Relaxed surfaces of Al2O3 (R-3c)

Miller indices refer to the conventional cell with roughly a = 4.8 Å, c = 13.0 Å. A slab's termination, or an adsorbate's site, needn't be the most stable one. Unless it was free, the lattice is the bulk crystal's, which may come from another functional.

A (0001) slab (12 Al and 18 O atoms), relaxed in r2SCAN+rVV10:
30
Lattice="4.7527 0 0 -2.3764 4.116 0 0 0 26.4095" pbc="T T F"
Al 0 0 7.655
O 1.68 0.04 7.8
O 3.878 1.435 7.8
O 1.571 2.641 7.8
Al 0 2.744 8.675
Al 2.376 1.372 8.94
O 0.737 1.462 9.946
O -1.479 2.746 9.946
O 0.741 4.024 9.946
Al 0 0 10.828
Al 0 2.744 11.273
O -0.724 1.264 12.125
O 1.643 2.857 12.125
O -0.92 4.11 12.125
Al 2.376 1.372 12.948
Al 0 0 13.462
O 3.1 0.108 14.285
O 0.92 1.378 14.285
O 3.11 2.631 14.285
Al 0 2.744 15.137
Al 2.376 1.372 15.581
O -0.741 1.464 16.464
O 1.479 2.742 16.464
O -0.737 4.026 16.464
Al 0 0 17.47
Al 0 2.744 17.735
O 0.696 1.332 18.609
O -1.571 2.847 18.609
O 0.874 4.053 18.609
Al 2.376 1.372 18.755

A (01-12) slab (12 Al and 18 O atoms), relaxed in r2SCAN+rVV10:
30
Lattice="4.7527 0 0 0 5.1213 0 0 0 23.0002" pbc="T T F"
O 3.142 1.108 7.003
O 3.987 3.669 7.003
Al 4.618 2.002 7.409
Al 2.511 4.562 7.409
O 0.93 0.527 7.925
O 1.447 3.087 7.925
Al 2.36 1.645 8.689
Al 0.017 4.206 8.689
O 4.02 2.384 9.137
O 3.109 4.945 9.137
O 1.638 1.56 10.415
O 0.739 4.12 10.415
Al 4.751 2.33 10.807
Al 2.379 4.891 10.807
O 3.827 0.888 11.5
O 3.302 3.449 11.5
Al 2.379 2.007 12.193
Al 4.751 4.567 12.193
O 1.638 0.217 12.585
O 0.739 2.777 12.585
O 3.109 1.952 13.863
O 4.02 4.513 13.863
Al 2.36 0.131 14.311
Al 0.017 2.692 14.311
O 0.93 1.25 15.076
O 1.447 3.81 15.076
Al 2.511 2.335 15.591
Al 4.618 4.896 15.591
O 3.142 0.668 15.997
O 3.987 3.229 15.997

A (11-23) slab (20 Al and 30 O atoms), relaxed in r2SCAN+rVV10:
50
Lattice="5.1213 0 0 2.2054 7.9311 0 0 0 24.1004" pbc="T T F"
Al 6.178 5.559 7.623
O 4.5 5.823 7.576
O 2.993 0.634 7.738
O 3.653 3.018 7.745
O 0.64 1.167 7.833
Al 2.042 2.239 7.917
O 1.158 3.889 8.008
O 2.174 6.688 8.086
Al 3.807 7.512 8.055
Al 4.279 1.501 8.73
Al 4.321 4.274 8.754
O 2.332 2.209 9.744
O 3.055 4.936 9.881
Al 2.024 6.623 9.947
O 3.787 7.38 9.904
O 4.955 3.004 10.019
O 5.682 5.449 9.984
Al 1.582 3.81 10.122
O 4.146 0.31 10.208
Al 2.385 0.807 10.879
Al 4.245 5.943 11.1
O 2.416 6.458 11.801
O 0.893 1.298 11.93
Al 4.863 2.879 11.867
O 1.504 3.749 11.952
O 5.039 7.248 12.148
Al 4.595 0.187 12.234
O 3.444 1.768 12.17
O 4.126 4.539 12.3
Al 2.297 5.055 13
Al 1.952 2.26 13.222
O 5.312 2.757 13.892
Al 4.961 7.187 13.979
O 4.503 0.062 14.081
O 5.982 5.548 14.117
O 2.756 3.618 14.196
Al 4.518 4.374 14.153
O 3.487 6.061 14.22
O 2.005 0.857 14.356
Al 2.221 6.723 15.347
Al 5.179 1.565 15.371
Al 2.735 3.486 16.045
O 4.368 4.31 16.014
O 5.385 7.108 16.093
Al 2.295 0.827 16.183
O 3.697 1.899 16.268
O 0.684 0.048 16.356
O 1.344 2.432 16.363
O 2.042 5.174 16.525
Al 5.486 5.439 16.477

A (01-15) slab (20 Al and 30 O atoms), relaxed in r2SCAN+rVV10:
50
Lattice="4.7527 0 0 2.3764 8.1091 0 0 0 24.6466" pbc="T T F"
O 2.737 4.412 6.732
O 6.722 7.59 6.93
Al 2.577 5.993 7.397
Al 4.562 1.068 7.523
O 5.34 2.628 7.796
Al 2.21 3.4 8.025
O 2.974 1.576 8.123
O 4.142 6.545 8.096
Al 2.221 0.044 8.682
O 1.648 5.147 8.88
O 0.603 0.636 9.192
O 3.839 4.033 9.517
Al 4.774 5.619 9.529
Al 4.819 2.527 9.65
O 5.486 7.446 10.044
O 1.67 2.967 10.259
Al 2.393 4.703 10.604
O 3.296 6.349 10.685
Al 2.351 7.942 10.728
O 4.012 1.643 11.075
O 5.491 5.284 11.33
Al 2.377 2.17 11.739
O 1.449 0.56 11.773
Al 4.737 7.037 11.815
O 3.123 3.934 12.174
O 6.383 7.611 12.473
Al 4.769 4.507 12.831
Al 4.752 1.266 12.908
O 0.927 2.876 12.874
O 4.014 6.261 13.317
O 3.117 1.793 13.572
Al 2.402 3.602 13.919
O 6.209 5.196 13.962
Al 2.359 6.842 14.043
O 0.706 0.468 14.388
O 4.019 4.098 14.603
Al 2.31 0.909 14.997
Al 4.732 5.925 15.118
O 5.666 7.511 15.13
O 1.774 2.799 15.455
O 3.104 6.398 15.767
Al 4.908 3.391 15.965
O 4.155 1.859 16.523
Al 0.166 0.035 16.622
O 5.364 4.999 16.551
O 1.789 0.808 16.85
Al 2.568 2.368 17.123
Al 2.175 5.551 17.25
O 2.784 3.954 17.716
O 6.769 7.132 17.914
